Relaxed structures: Cu2CrS4

In Cu2CrS4, every Cu atom was replaced by Co, Ni or Zn. Each began in the structure of Cu2CrS4, and the atoms and the lattice relaxed within its symmetry.

Cu2CrS4 (I-42m), relaxed in rev-vdW-DF2 (VASP):
{"group": "I-42m", "cell": {"a": 5.234, "c": 9.878}, "sites": [["Cr", "2a", 0, 0, 0], ["Cu", "4c", 0, 0.5, 0], ["S", "8i", 0.2292, 0.2292, 0.8685]]}

Co2CrS4 (I-42m), spin-polarized, relaxed in rev-vdW-DF2 (VASP):
{"group": "I-42m", "cell": {"a": 5.123, "c": 9.72}, "sites": [["Co", "4c", 0, 0.5, 0], ["Cr", "2a", 0, 0, 0], ["S", "8i", 0.2454, 0.2454, 0.8779]]}

Ni2CrS4 (I-42m), relaxed in rev-vdW-DF2 (VASP):
{"group": "I-42m", "cell": {"a": 5.163, "c": 9.537}, "sites": [["Cr", "2a", 0, 0, 0], ["Ni", "4c", 0, 0.5, 0], ["S", "8i", 0.2387, 0.2387, 0.8719]]}

Zn2CrS4 (I-42m), spin-polarized, relaxed in rev-vdW-DF2 (VASP):
{"group": "I-42m", "cell": {"a": 5.634, "c": 9.596}, "sites": [["Cr", "2a", 0, 0, 0], ["S", "8i", 0.2264, 0.2264, 0.869], ["Zn", "4c", 0, 0.5, 0]]}
